Relaxed point defects in KInGe4Se8S2 (I-4)

Each is one defect in a periodic cell, named by the atoms that it adds and removes. Nearby atoms may have rearranged, and its site needn't be the most stable one. Unless it was free, the lattice is the bulk crystal's, which may come from another functional.

One S vacancy (Ge12In3K3S5Se24, charge -2), relaxed in r2SCAN+rVV10:
47
Lattice="4.1833 4.1833 7.9747 -8.3667 8.3667 0 -12.55 -4.1833 7.9747" pbc="T T T"
Ge -9.68 7.793 1.983
Se -5.393 1.901 2.61
In -4.329 -0.144 3.864
Se -2.333 1.07 5.088
S -4.329 4.189 5.139
Se -10.597 1.105 5.247
Se -6.208 7.314 5.208
S -12.527 4.156 5.324
Se -6.204 -1.084 5.429
Ge -3.434 2.608 6.456
Ge -5.076 5.769 6.527
Ge -11.728 2.567 6.669
Ge -13.349 5.74 6.669
Se -5.184 1.59 7.732
Se -11.475 -1.598 7.785
Se -1.613 3.308 7.795
Se -3.332 6.773 7.79
K -8.007 8.762 7.789
K -16.64 0.066 7.946
Se -18.128 3.35 7.927
Se -11.6 6.794 7.894
Se -9.907 3.25 8.017
Se -15.13 4.996 8.027
Se -6.823 5.126 7.988
K -8.466 -0.211 8.072
Se -13.341 1.501 8.061
Se 1.727 5.232 8.32
Se -4.905 10.093 8.394
Ge -5.801 3.341 9.193
Ge -2.655 4.971 9.156
Ge -10.918 5 9.276
Ge -14.072 3.344 9.363
Ge -19.559 4.85 9.355
S -4.173 4.073 10.526
Se -7.575 10.509 10.514
Se -7.268 2.192 10.589
Se -9.346 6.088 10.589
Se -17.897 6.152 10.605
S -12.5 4.26 10.664
Se -15.571 2.258 10.756
In -16.768 4.304 11.917
In -8.384 4.103 11.99
Se -10.322 3.015 13.275
S -8.494 -0.118 13.43
Se -14.875 5.191 13.411
Ge -9.154 1.577 14.749
Ge -15.887 6.779 14.831

One S vacancy (Ge12In3K3S5Se24, charge -1, atomic moments summing to 0.7 μB), relaxed in r2SCAN+rVV10:
47
Lattice="4.1833 4.1833 7.9747 -8.3667 8.3667 0 -12.55 -4.1833 7.9747" pbc="T T T"
Ge -9.608 7.788 1.603
Se -5.279 1.903 2.639
Se -11.31 6.39 2.743
In -4.193 -0.099 3.918
Se -2.259 1.102 5.215
S -4.273 4.216 5.234
Se -6.143 -1.117 5.315
Se -10.643 1.013 5.317
S -12.601 4.091 5.303
Se -6.194 7.333 5.315
Ge -3.394 2.633 6.546
Ge -13.353 5.723 6.631
Ge -5.058 5.779 6.62
Ge -11.758 2.543 6.67
Se -5.087 1.579 7.843
Se -11.583 6.764 7.821
Se -11.672 -1.639 7.927
K -16.683 0.029 7.944
Se -1.574 3.388 7.856
Se -3.354 6.822 7.913
K -8.085 8.78 7.932
Se -9.925 3.227 7.999
Se -18.199 3.339 7.959
Se -15.149 5.045 8.013
Se -6.817 5.091 8.036
K -8.545 -0.209 8.126
Se -13.403 1.517 8.054
Se 1.6 5.074 8.097
Se -4.927 10.063 8.125
Ge -10.94 4.987 9.239
Ge -2.627 5.01 9.243
Ge -5.768 3.346 9.259
Ge -14.11 3.373 9.344
Ge -19.608 4.801 9.363
Se -7.25 2.179 10.623
S -4.156 4.122 10.597
S -12.524 4.268 10.637
Se -9.388 6.09 10.567
Se -15.639 2.278 10.704
Se -18.105 6.101 10.727
In -8.404 4.112 11.943
In -16.798 4.269 11.949
Se -10.36 3.036 13.231
S -8.389 -0.034 13.276
Se -14.808 5.258 13.259
Ge -9.213 1.549 14.634
Ge -15.855 6.808 14.656

One Se vacancy (Ge12In3K3S6Se23, charge +2), loosely relaxed in r2SCAN+rVV10:
47
Lattice="4.1833 4.1833 7.9747 -8.3667 8.3667 0 -12.55 -4.1833 7.9747" pbc="T T T"
K -4.458 4.128 0.326
Ge -9.851 7.601 1.441
Se -11.474 6.448 2.648
Se -5.649 1.926 2.767
S -8.327 8.542 2.772
In -4.312 0.025 3.856
Se -10.601 1.064 5.101
Se -6.137 7.112 5.061
Se -6.185 -1.273 5.157
S -4.202 4.01 5.249
S -12.128 4.309 5.295
Se -2.399 0.867 5.404
Ge -11.912 2.446 6.33
Ge -5.134 5.594 6.514
Ge -13.26 5.816 6.566
Ge -3.489 2.477 6.698
K -7.936 8.755 7.543
K -8.401 -0.213 7.692
Se -11.41 6.893 7.716
Se -7.022 4.908 7.782
Se -5.246 1.432 7.908
Se -14.965 4.937 7.914
Se -3.538 6.655 7.909
Se -11.67 -1.541 7.991
Se -18.2 3.422 8.026
Se 1.566 4.995 8.051
Se -1.754 3.16 8.151
Se -4.804 9.964 8.17
Se -12.657 1.714 8.365
Ge -6.029 3.264 9.174
Ge -2.875 4.895 9.329
Ge -13.929 3.479 9.431
Ge -19.264 5.061 9.375
Ge -11.135 5.709 9.657
Se -7.72 2.189 10.385
S -4.504 4.039 10.611
Se -17.638 6.153 10.628
Se -15.39 2.24 10.703
Se -9.219 6.321 10.674
S -12.447 4.456 10.839
In -8.534 4.06 11.917
In -16.664 4.173 12.004
S -8.367 0.028 13.333
Se -14.748 5.238 13.395
Se -10.366 3.228 13.496
Ge -9.192 1.589 14.7
Ge -15.83 6.855 14.676

One Se vacancy (Ge12In3K3S6Se23, charge -2), loosely relaxed in r2SCAN+rVV10:
47
Lattice="4.1833 4.1833 7.9747 -8.3667 8.3667 0 -12.55 -4.1833 7.9747" pbc="T T T"
Ge -10.08 7.545 1.293
Se -11.6 6.354 2.594
Se -5.555 1.776 2.653
S -8.516 8.288 2.712
In -4.397 -0.133 3.951
Se -2.418 1.015 5.188
S -4.346 4.092 5.195
Se -6.199 7.307 5.232
Se -6.111 -1.398 5.385
Se -10.504 0.845 5.514
S -12.148 4.09 5.647
Ge -5.18 5.678 6.533
Ge -3.579 2.493 6.55
Ge -13.086 5.703 6.831
Ge -10.851 2.77 7.162
K -8.391 -0.41 7.831
Se -5.341 1.477 7.783
Se -7.068 4.969 7.771
Se -3.454 6.652 7.819
Se -5.229 9.926 7.893
Se -11.686 -1.62 7.99
Se -1.817 3.114 8.004
Se -14.962 4.907 8.104
Se 1.469 5.142 8.077
K -8.497 8.197 8.065
Se -18.401 3.177 8.19
Se -11.62 6.909 8.213
Se -12.761 1.687 8.453
Ge -6.082 3.275 9.123
Ge -2.867 4.857 9.24
Ge -10.834 4.833 9.401
Ge -19.453 4.944 9.38
Ge -13.847 3.394 9.639
Se -7.761 2.253 10.338
S -4.541 4.105 10.519
Se -15.622 2.258 10.666
Se -17.949 6.119 10.719
Se -9.382 6.228 10.824
S -12.567 4.563 10.997
In -16.712 4.184 11.952
In -8.234 4.239 12.038
Se -10.316 3.111 13.254
Se -14.831 5.315 13.333
S -8.388 0.03 13.356
K -10.807 6.491 13.898
Ge -9.261 1.615 14.677
Ge -15.991 6.784 14.696

One Se vacancy (Ge12In3K3S6Se23, charge +1, atomic moments summing to 0.6 μB), loosely relaxed in r2SCAN+rVV10:
47
Lattice="4.1833 4.1833 7.9747 -8.3667 8.3667 0 -12.55 -4.1833 7.9747" pbc="T T T"
K -4.385 4.074 0.226
Ge -9.913 7.577 1.329
Se -11.524 6.475 2.591
S -8.388 8.408 2.732
Se -5.567 1.935 2.75
In -4.241 0.05 3.927
In -4.144 8.352 4.041
Se -6.108 -1.27 5.191
Se -2.282 1.138 5.22
S -4.241 4.187 5.226
Se -6.183 7.262 5.214
Se -10.546 1.054 5.258
S -12.018 4.321 5.402
Ge -11.87 2.457 6.466
Ge -3.452 2.609 6.588
Ge -5.149 5.697 6.584
Ge -13.221 5.811 6.656
K -8.297 -0.422 7.816
Se -5.206 1.522 7.786
Se -15.034 4.772 7.763
K -8.257 8.462 7.831
Se -7.008 4.956 7.855
Se -11.641 -1.571 7.995
Se -1.709 3.268 8.043
Se 1.562 5.051 7.987
Se -3.536 6.732 7.984
Se -11.648 6.973 7.969
Se -4.986 9.951 7.983
Se -18.26 3.321 8.085
Se -12.732 1.675 8.434
Ge -5.953 3.286 9.172
Ge -2.821 4.928 9.328
Ge -10.919 5.145 9.349
Ge -19.325 5.003 9.379
Ge -13.95 3.524 9.461
Se -7.571 2.185 10.439
S -4.419 4.031 10.614
Se -15.484 2.266 10.661
Se -17.758 6.128 10.677
Se -9.314 6.256 10.66
S -12.575 4.608 10.809
In -8.416 4.153 11.88
S -8.295 0.058 13.294
Se -10.281 3.233 13.413
Se -14.764 5.25 13.375
Ge -9.16 1.605 14.654
Ge -15.871 6.846 14.659

One Se vacancy (Ge12In3K3S6Se23, charge -1, atomic moments summing to 0.7 μB), relaxed in r2SCAN+rVV10:
47
Lattice="4.1833 4.1833 7.9747 -8.3667 8.3667 0 -12.55 -4.1833 7.9747" pbc="T T T"
Ge -10.011 7.549 1.347
Se -5.342 1.844 2.597
Se -11.532 6.346 2.647
S -8.456 8.301 2.771
In -4.308 -0.09 3.948
In -4.162 8.366 4.097
Se -6.201 -1.18 5.341
Se -2.352 0.999 5.272
S -4.372 4.037 5.283
Se -6.18 7.249 5.339
S -12.592 4.082 5.366
Se -10.467 1.165 5.561
Ge -3.491 2.495 6.632
Ge -5.122 5.643 6.644
Ge -13.33 5.718 6.679
Ge -11.566 2.779 6.98
Se -3.381 6.682 7.849
Se -5.173 9.948 7.914
K -8.359 -0.228 7.987
Se -5.139 1.435 7.995
Se -13.42 1.54 8.004
Se -1.677 3.184 7.984
Se -6.956 4.927 7.964
Se -15.153 4.994 8.041
Se -11.586 6.639 7.968
K -8.467 8.274 8.017
Se -11.624 -1.584 8.106
Se 1.559 5.153 8.116
Se -18.357 3.147 8.3
Ge -10.788 4.624 9.134
Ge -5.862 3.28 9.286
Ge -2.703 4.914 9.256
Ge -14.112 3.298 9.414
Ge -19.375 4.957 9.468
Se -7.441 2.262 10.638
S -12.481 4.148 10.641
S -4.298 4.143 10.626
Se -15.721 2.241 10.715
Se -9.459 6.082 10.684
Se -17.901 6.135 10.838
In -8.187 4.318 12.096
Se -10.187 3.164 13.336
S -8.243 0.069 13.43
Se -14.769 5.267 13.409
K -11.414 6.601 13.479
Ge -9.16 1.633 14.75
Ge -15.907 6.786 14.759

One In vacancy (Ge12In2K3S6Se24, charge -3), relaxed in r2SCAN+rVV10:
47
Lattice="4.1833 4.1833 7.9747 -8.3667 8.3667 0 -12.55 -4.1833 7.9747" pbc="T T T"
K -4.356 4.06 0.229
Ge -10.061 7.492 1.412
Se -5.139 1.927 2.645
Se -11.539 6.36 2.628
S -8.39 8.369 2.665
In -4.199 8.318 4.006
Se -6.163 -1.009 5.3
Se -10.633 1.087 5.327
S -4.258 4.089 5.286
S -12.581 4.183 5.304
Se -6.162 7.229 5.266
Se -2.348 0.836 5.399
Ge -13.405 5.89 6.543
Ge -3.318 2.476 6.581
Ge -4.983 5.71 6.619
Ge -11.775 2.628 6.657
K -8.188 -0.02 7.763
Se -11.523 6.762 7.785
Se -11.578 -1.599 7.88
Se -13.487 1.563 7.936
Se -3.318 6.779 7.903
K -8.391 8.661 7.898
Se -5.073 9.987 7.891
Se -5.119 1.61 7.951
Se -18.283 3.274 7.974
Se -1.642 3.306 8.023
Se -6.799 5.119 8.03
Se -9.967 3.198 8.072
Se -15.071 5.122 8.085
Se 1.597 5.131 8.066
Ge -14.113 3.37 9.336
Ge -5.716 3.421 9.312
Ge -19.366 4.95 9.287
Ge -10.979 5.015 9.263
Ge -2.498 5.071 9.378
Se -7.289 2.277 10.63
Se -17.802 6.073 10.605
Se -9.458 6.142 10.626
Se -15.593 2.188 10.705
S -12.495 4.146 10.673
S -4.184 4.277 10.672
In -8.383 4.199 11.946
S -8.322 0.048 13.234
Se -14.768 5.311 13.192
Se -10.309 3.126 13.317
Ge -9.181 1.568 14.636
Ge -15.925 6.793 14.58

One In vacancy (Ge12In2K3S6Se24, charge -2, atomic moments summing to 0.6 μB), relaxed in r2SCAN+rVV10:
47
Lattice="4.1833 4.1833 7.9747 -8.3667 8.3667 0 -12.55 -4.1833 7.9747" pbc="T T T"
K -4.405 4.127 0.242
Ge -10.008 7.498 1.454
Se -5.07 1.633 2.39
Se -11.42 6.325 2.721
S -8.348 8.432 2.686
In -4.227 8.387 4.02
Se -5.637 -0.795 5.247
Se -2.995 0.61 5.171
S -4.576 3.97 5.182
Se -6.212 7.253 5.24
Se -10.549 1.147 5.373
S -12.306 4.293 5.354
Ge -3.665 2.366 6.488
Ge -5.091 5.657 6.542
Ge -13.146 5.954 6.611
Ge -11.659 2.683 6.737
K -8.292 -0.116 7.685
Se -1.76 3.051 7.717
Se -3.264 6.609 7.671
Se -11.651 -1.538 7.905
Se -13.477 1.673 7.898
Se -18.266 3.383 7.94
Se -5.346 1.551 7.978
Se -14.993 5.245 7.952
Se -11.386 6.833 7.964
Se -4.967 9.992 7.969
Se -6.841 5.156 8.075
Se -9.915 3.19 8.249
Se 1.569 5.128 8.16
K -8.193 8.493 8.223
Ge -2.486 4.872 9.117
Ge -5.785 3.423 9.34
Ge -14.121 3.478 9.286
Ge -19.347 5.033 9.291
Ge -10.913 5.033 9.402
Se -15.65 2.304 10.607
S -4.089 4.17 10.55
Se -17.758 6.157 10.577
S -12.567 4.252 10.689
Se -7.274 2.299 10.756
Se -9.445 6.174 10.805
In -8.358 4.21 12.103
S -8.388 0.055 13.248
Se -14.774 5.314 13.227
Se -10.337 3.159 13.401
Ge -15.908 6.839 14.583
Ge -9.234 1.551 14.689

One interstitial S atom (Ge12In3K3S7Se24, charge -2), relaxed in r2SCAN+rVV10:
49
Lattice="4.1833 4.1833 7.9747 -8.3667 8.3667 0 -12.55 -4.1833 7.9747" pbc="T T T"
Ge -9.933 7.598 1.319
Se -11.447 6.466 2.658
S -8.373 8.431 2.678
Se -5.351 1.976 2.756
In -4.094 0.096 4.032
In -4.195 8.302 4.032
Se -6.082 -1.18 5.142
S -3.902 4.432 5.189
S -12.393 4.102 5.262
Se -10.509 1.095 5.37
Se -2.215 1.197 5.35
Se -6.159 7.369 5.433
Ge -13.319 5.703 6.516
Ge -4.972 5.709 6.606
Ge -11.648 2.591 6.724
Ge -3.62 2.651 6.743
Se -11.511 6.689 7.7
Se -6.755 4.703 7.831
Se -15.167 4.928 7.758
Se -11.558 -1.57 7.939
Se -13.417 1.56 7.945
Se 1.629 5.093 7.924
Se -5.082 10.008 7.886
K -8.214 -0.141 7.99
Se -1.552 3.4 7.954
K -0.159 8.179 8.018
K -8.531 8.558 8.027
Se -18.308 3.232 8.071
Se -3.484 6.794 8.147
Se -9.959 3.192 8.264
Se -5.094 0.894 8.55
Ge -14.166 3.384 9.248
Ge -5.731 3.074 9.309
Ge -19.294 4.994 9.331
Ge -11.008 5.056 9.318
Ge -2.628 4.926 9.364
S -14.287 7.941 10.087
Se -15.647 2.215 10.615
S -12.677 4.333 10.606
Se -17.706 6.097 10.614
Se -7.47 2.345 10.748
S -4.234 4.094 10.679
Se -9.623 6.333 10.697
In -8.314 4.427 11.894
S -8.213 0.083 13.232
Se -10.226 3.242 13.322
Se -14.772 5.256 13.279
Ge -9.093 1.646 14.574
Ge -15.89 6.82 14.586

One interstitial S atom (Ge12In3K3S7Se24, charge -1, atomic moments summing to 0.6 μB), loosely relaxed in r2SCAN+rVV10:
49
Lattice="4.1833 4.1833 7.9747 -8.3667 8.3667 0 -12.55 -4.1833 7.9747" pbc="T T T"
Ge -9.907 7.566 1.325
Se -11.429 6.463 2.676
S -8.377 8.386 2.724
Se -5.414 1.941 2.809
In -4.069 0.084 4.039
In -4.146 8.356 4.037
Se -6.057 -1.124 5.216
S -12.42 4.127 5.244
S -3.866 4.366 5.227
Se -2.148 1.172 5.343
Se -10.538 1.082 5.354
Se -6.094 7.333 5.402
Ge -13.29 5.722 6.547
Ge -4.94 5.693 6.611
Ge -11.672 2.605 6.693
Ge -3.46 2.627 6.735
Se -11.424 6.702 7.656
Se -6.808 4.759 7.754
Se -15.149 4.984 7.805
Se -13.443 1.568 7.907
Se 1.592 5.031 7.942
Se -5.024 9.968 7.913
Se -11.668 -1.54 8.041
K -8.419 -0.267 8.013
K -8.337 8.431 7.971
Se -18.275 3.289 8.103
Se -1.534 3.309 8.075
K -0.196 8.163 8.068
Se -5.38 1.112 8.169
Se -9.962 3.149 8.237
Se -3.481 6.756 8.177
Ge -14.114 3.4 9.236
Ge -5.866 3.199 9.297
Ge -10.96 5.051 9.277
Ge -2.666 4.886 9.402
Ge -19.329 5.004 9.372
S -5.69 -0.279 9.775
Se -15.611 2.27 10.621
S -12.633 4.374 10.591
Se -7.549 2.368 10.699
S -4.268 3.959 10.674
Se -17.79 6.132 10.701
Se -9.567 6.298 10.673
In -8.39 4.395 11.982
S -8.202 0.106 13.279
Se -14.734 5.294 13.31
Se -10.291 3.206 13.365
Ge -9.132 1.634 14.626
Ge -15.859 6.846 14.631

One interstitial Se atom (Ge12In3K3S6Se25, charge -2), loosely relaxed in r2SCAN+rVV10:
49
Lattice="4.1833 4.1833 7.9747 -8.3667 8.3667 0 -12.55 -4.1833 7.9747" pbc="T T T"
Ge -9.932 7.606 1.303
Se -11.443 6.473 2.644
Se -5.347 1.978 2.741
S -8.367 8.429 2.661
In -4.092 0.097 4.017
In -4.212 8.292 4.028
Se -6.081 -1.178 5.125
S -3.901 4.437 5.176
Se -2.212 1.195 5.338
S -12.373 4.092 5.255
Se -10.514 1.078 5.386
Se -6.174 7.36 5.436
Ge -13.316 5.698 6.49
Ge -4.976 5.701 6.602
Ge -11.645 2.584 6.731
Ge -3.626 2.647 6.723
Se -15.167 4.923 7.727
Se -11.509 6.676 7.682
Se -6.751 4.667 7.822
Se -11.544 -1.566 7.916
Se -13.421 1.56 7.944
Se -1.566 3.402 7.948
Se 1.626 5.115 7.933
Se -5.1 10.016 7.86
K -8.151 -0.163 8.044
K -0.168 8.191 7.995
K -8.564 8.575 8.047
Se -18.317 3.223 8.052
Se -3.501 6.798 8.147
Se -9.969 3.192 8.283
Se -5.028 0.918 8.592
Ge -14.18 3.384 9.238
Ge -5.728 3.078 9.341
Ge -19.294 4.994 9.307
Ge -11.022 5.062 9.323
Ge -2.635 4.932 9.358
Se -14.155 7.885 10.313
Se -15.667 2.214 10.596
S -12.695 4.33 10.601
Se -17.703 6.085 10.596
S -4.233 4.113 10.693
Se -9.647 6.353 10.704
Se -7.47 2.356 10.771
In -8.328 4.451 11.894
S -8.233 0.09 13.217
Se -10.232 3.242 13.315
Se -14.789 5.257 13.263
Ge -9.096 1.651 14.572
Ge -15.902 6.827 14.569

One interstitial Se atom (Ge12In3K3S6Se25, charge -1, atomic moments summing to 0.6 μB), loosely relaxed in r2SCAN+rVV10:
49
Lattice="4.1833 4.1833 7.9747 -8.3667 8.3667 0 -12.55 -4.1833 7.9747" pbc="T T T"
Ge -9.915 7.586 1.329
Se -11.431 6.46 2.673
S -8.354 8.407 2.689
Se -5.398 1.968 2.797
In -4.08 0.093 4.021
In -4.178 8.331 4.023
Se -6.069 -1.112 5.2
S -12.446 4.12 5.238
S -3.874 4.339 5.227
Se -10.55 1.098 5.339
Se -2.161 1.164 5.341
Se -6.13 7.315 5.394
Ge -13.309 5.727 6.525
Ge -4.957 5.677 6.593
Ge -11.685 2.608 6.69
Ge -3.471 2.613 6.75
Se -6.788 4.663 7.74
Se -11.446 6.68 7.652
Se -15.145 4.992 7.815
Se -13.456 1.575 7.906
Se -5.051 10 7.892
Se -11.621 -1.538 7.978
K -8.35 -0.186 8.004
Se -1.521 3.358 8.034
Se 1.614 5.073 7.952
K -0.2 8.189 8.03
K -8.389 8.493 8.004
Se -18.288 3.284 8.053
Se -9.973 3.168 8.218
Se -3.526 6.748 8.18
Se -5.223 1.028 8.366
Ge -14.146 3.387 9.249
Ge -5.839 3.16 9.335
Ge -19.308 5.012 9.329
Ge -10.981 5.045 9.285
Ge -2.648 4.903 9.4
Se -13.9 7.998 10.164
Se -15.648 2.239 10.611
S -12.635 4.32 10.597
Se -7.574 2.372 10.697
S -4.257 3.998 10.682
Se -17.763 6.126 10.662
Se -9.591 6.319 10.66
In -8.398 4.418 11.957
S -8.235 0.102 13.245
Se -10.291 3.214 13.336
Se -14.759 5.292 13.268
Ge -9.126 1.647 14.599
Ge -15.88 6.846 14.592

One interstitial Se atom (Ge12In3K3S6Se25, charge -3, atomic moments summing to 0.6 μB), loosely relaxed in r2SCAN+rVV10:
49
Lattice="4.1833 4.1833 7.9747 -8.3667 8.3667 0 -12.55 -4.1833 7.9747" pbc="T T T"
Ge -9.98 7.462 1.208
S -8.32 8.198 2.524
Se -11.49 6.47 2.687
Se -5.346 1.999 2.773
In -4.062 0.114 4.034
In -4.176 8.356 4.048
Se -6.068 -1.119 5.184
S -3.834 4.461 5.205
Se -2.171 1.226 5.335
S -12.404 4.109 5.261
Se -10.529 1.095 5.366
Se -6.164 7.323 5.385
Ge -13.322 5.722 6.531
Ge -4.953 5.725 6.598
Ge -11.664 2.591 6.718
Ge -3.602 2.655 6.729
Se -11.444 6.696 7.634
Se -15.207 4.878 7.7
Se -5.41 9.852 7.75
Se -6.722 4.663 7.807
Se -11.587 -1.621 7.937
Se 1.637 5.112 7.95
Se -13.399 1.557 7.979
Se -18.062 3.324 7.981
Se -1.565 3.401 7.988
K -0.235 8.261 7.979
K -8.557 8.591 8.078
K -8.161 -0.241 8.157
Se -3.509 6.814 8.186
Se -9.962 3.195 8.252
Se -5.009 0.926 8.59
Ge -14.179 3.391 9.248
Ge -5.718 3.086 9.343
Ge -19.23 4.908 9.263
Ge -10.997 5.08 9.281
Ge -2.627 4.948 9.384
Se -14.081 7.867 10.308
S -12.686 4.399 10.562
Se -15.598 2.231 10.675
S -4.226 4.113 10.709
Se -17.842 6.111 10.701
Se -9.598 6.334 10.668
Se -7.455 2.347 10.76
In -8.358 4.41 11.916
S -8.298 0.144 13.106
Se -14.811 5.318 13.311
Se -10.277 3.3 13.352
Ge -9.121 1.629 14.52
Ge -15.972 6.912 14.658

One interstitial K atom (Ge12In3K4S6Se24, charge +1), relaxed in r2SCAN+rVV10:
49
Lattice="4.1833 4.1833 7.9747 -8.3667 8.3667 0 -12.55 -4.1833 7.9747" pbc="T T T"
Ge -9.992 7.525 1.291
Se -5.256 1.921 2.634
Se -11.542 6.362 2.594
S -8.439 8.275 2.699
In -4.222 -0.058 3.98
In -4.191 8.366 3.995
Se -2.291 1.214 5.147
Se -6.164 -1.112 5.314
Se -10.626 1.02 5.319
S -12.564 4.12 5.29
S -4.339 4.272 5.282
Se -6.186 7.343 5.332
Ge -3.45 2.67 6.553
Ge -13.375 5.724 6.628
Ge -11.732 2.576 6.672
Ge -5.052 5.841 6.685
K -8.569 8.496 7.642
Se -5.147 1.63 7.854
Se -1.601 3.339 7.865
Se -11.668 6.796 7.881
Se -3.285 6.838 7.95
Se -5.165 9.922 7.86
Se -11.718 -1.614 7.969
K -16.643 0.05 7.961
Se -13.367 1.528 8.02
Se -9.892 3.312 7.957
Se -15.163 4.995 7.986
Se 1.527 5.067 8.015
K -8.387 -0.119 8.106
Se -18.356 3.231 8.088
Se -6.772 5.236 8.203
Ge -2.578 4.987 9.246
Ge -14.086 3.362 9.335
Ge -5.768 3.371 9.319
Ge -19.41 4.955 9.343
Ge -10.944 5.01 9.255
S -12.504 4.236 10.643
S -4.127 4.162 10.634
Se -9.416 6.126 10.614
Se -15.605 2.235 10.69
Se -7.24 2.198 10.677
Se -17.914 6.11 10.694
K -5.3 7.43 10.877
In -8.423 4.131 11.95
S -8.37 -0.018 13.266
Se -10.36 3.061 13.276
Se -14.784 5.254 13.288
Ge -9.212 1.541 14.616
Ge -15.927 6.772 14.619

One interstitial Ge atom (Ge13In3K3S6Se24, charge +2), loosely relaxed in r2SCAN+rVV10:
49
Lattice="4.1833 4.1833 7.9747 -8.3667 8.3667 0 -12.55 -4.1833 7.9747" pbc="T T T"
K -4.339 4.069 0.153
Ge -9.82 7.536 1.295
S -8.217 8.36 2.609
Se -5.318 1.881 2.719
Se -11.306 6.369 2.67
In -4.135 -0.067 3.949
In -4.304 8.256 3.999
Se -10.603 1.328 5.169
S -4.203 4.123 5.304
Se -6.199 7.18 5.325
Se -6.185 -1.001 5.361
Se -2.235 0.98 5.366
S -12.701 4.355 5.378
Ge -11.788 2.726 6.592
Ge -3.373 2.547 6.654
Ge -5.027 5.673 6.674
Ge -13.437 5.914 6.749
K -8.526 0.26 7.707
Se -18.178 3.415 7.77
Se -11.655 -1.526 7.896
Se -5.16 1.548 7.894
Se -13.486 1.624 7.87
Se -9.958 3.424 7.93
K -8.15 8.526 7.946
Se -4.889 9.951 7.859
Se 1.598 5.016 8.007
Se -3.379 6.756 7.996
Se -1.605 3.24 8.057
Se -6.825 5.031 8.065
Se -11.832 6.962 8.228
Se -15.123 5.302 8.439
Ge -19.261 5.013 9.181
Ge -5.773 3.323 9.332
Ge -2.653 4.942 9.337
Ge -10.852 5.078 9.304
Ge -14.167 3.238 9.393
Ge -13.735 6.492 10.398
Se -17.711 6.075 10.566
Se -7.322 2.19 10.655
S -4.2 4.088 10.704
S -12.563 4.311 10.674
Se -9.414 6.179 10.709
Se -15.601 2.1 10.774
In -8.326 4.156 11.99
Se -14.798 5.323 13.062
S -8.424 0.093 13.166
Se -10.311 3.25 13.383
Ge -15.87 6.916 14.469
Ge -9.198 1.614 14.614

One interstitial Ge atom (Ge13In3K3S6Se24, charge +1, atomic moments summing to 0.7 μB), loosely relaxed in r2SCAN+rVV10:
49
Lattice="4.1833 4.1833 7.9747 -8.3667 8.3667 0 -12.55 -4.1833 7.9747" pbc="T T T"
K -4.158 4.135 0.08
Ge -9.832 7.498 1.282
Se -5.208 1.884 2.643
S -8.242 8.321 2.603
Se -11.323 6.343 2.664
In -4.116 -0.08 3.951
In -4.265 8.218 3.956
Se -10.67 1.397 5.15
Se -6.175 -0.954 5.301
Se -2.211 0.994 5.344
S -4.19 4.124 5.303
Se -6.171 7.214 5.36
S -13.054 4.227 5.589
Ge -3.362 2.545 6.645
Ge -11.884 2.658 6.696
Ge -4.997 5.689 6.669
Ge -13.586 5.985 6.851
K -8.472 0.428 7.644
Se -11.597 -1.594 7.834
Se -18.17 3.349 7.818
Se -9.966 3.551 7.804
Se -4.922 9.92 7.841
Se -5.126 1.567 7.924
Se -3.303 6.753 7.95
Se -1.577 3.225 8.032
Se 1.616 5.01 8.003
K -8.227 8.43 8.007
Se -6.779 5.046 8.083
Se -13.164 1.346 8.182
Se -11.838 6.977 8.216
Se -15.292 5.795 8.548
Ge -14.282 3.247 9.184
Ge -19.258 4.972 9.198
Ge -2.588 4.954 9.308
Ge -10.933 5.058 9.302
Ge -5.734 3.344 9.36
Ge -13.68 6.594 10.404
S -12.653 4.326 10.611
Se -15.639 2.083 10.715
Se -7.269 2.203 10.685
S -4.14 4.14 10.694
Se -17.819 6.071 10.666
Se -9.424 6.149 10.66
In -8.346 4.164 11.988
Se -14.781 5.276 13.08
S -8.38 0.027 13.164
Se -10.327 3.121 13.288
Ge -15.846 6.851 14.483
Ge -9.177 1.561 14.582

One interstitial In atom (Ge12In4K3S6Se24, charge +3), loosely relaxed in r2SCAN+rVV10:
49
Lattice="4.1833 4.1833 7.9747 -8.3667 8.3667 0 -12.55 -4.1833 7.9747" pbc="T T T"
K -4.184 3.971 0.356
Ge -9.798 7.543 1.268
S -8.187 8.328 2.588
Se -11.252 6.368 2.672
Se -5.28 1.865 2.82
In -4.254 8.163 3.874
In -4.143 -0.127 4.003
Se -10.526 1.577 5.027
Se -6.056 7.155 5.339
Se -6.273 -0.933 5.428
S -4.065 4.039 5.364
S -12.633 4.606 5.417
Se -2.303 0.701 5.646
Ge -11.694 2.913 6.524
Ge -4.895 5.634 6.685
Ge -3.35 2.458 6.78
Ge -13.539 6.011 6.844
K -8.558 0.502 7.612
Se -13.393 1.65 7.651
Se -18.18 3.451 7.709
Se -9.848 3.729 7.775
Se -4.871 9.977 7.761
Se -11.641 -1.472 7.942
Se -5.227 1.592 7.975
Se 1.599 5.012 7.982
Se -3.272 6.741 8.015
Se -6.74 5.09 8.062
K -8.039 8.43 8.054
Se -1.602 3.135 8.213
Se -15.207 5.122 8.415
Se -12.093 7.082 8.606
Ge -19.257 5.027 9.165
Ge -14.036 3.111 9.32
Ge -5.774 3.391 9.403
Ge -2.597 4.935 9.402
Ge -10.84 5.118 9.362
In -13.852 6.18 10.523
Se -17.703 6.043 10.588
Se -7.379 2.305 10.686
S -12.38 3.999 10.66
Se -15.442 2.017 10.786
S -4.194 4.155 10.762
Se -9.446 6.273 10.763
In -8.275 4.29 12.044
Se -14.728 5.46 12.939
S -8.426 0.206 13.131
Se -10.257 3.355 13.447
Ge -15.896 7.035 14.422
Ge -9.182 1.682 14.65
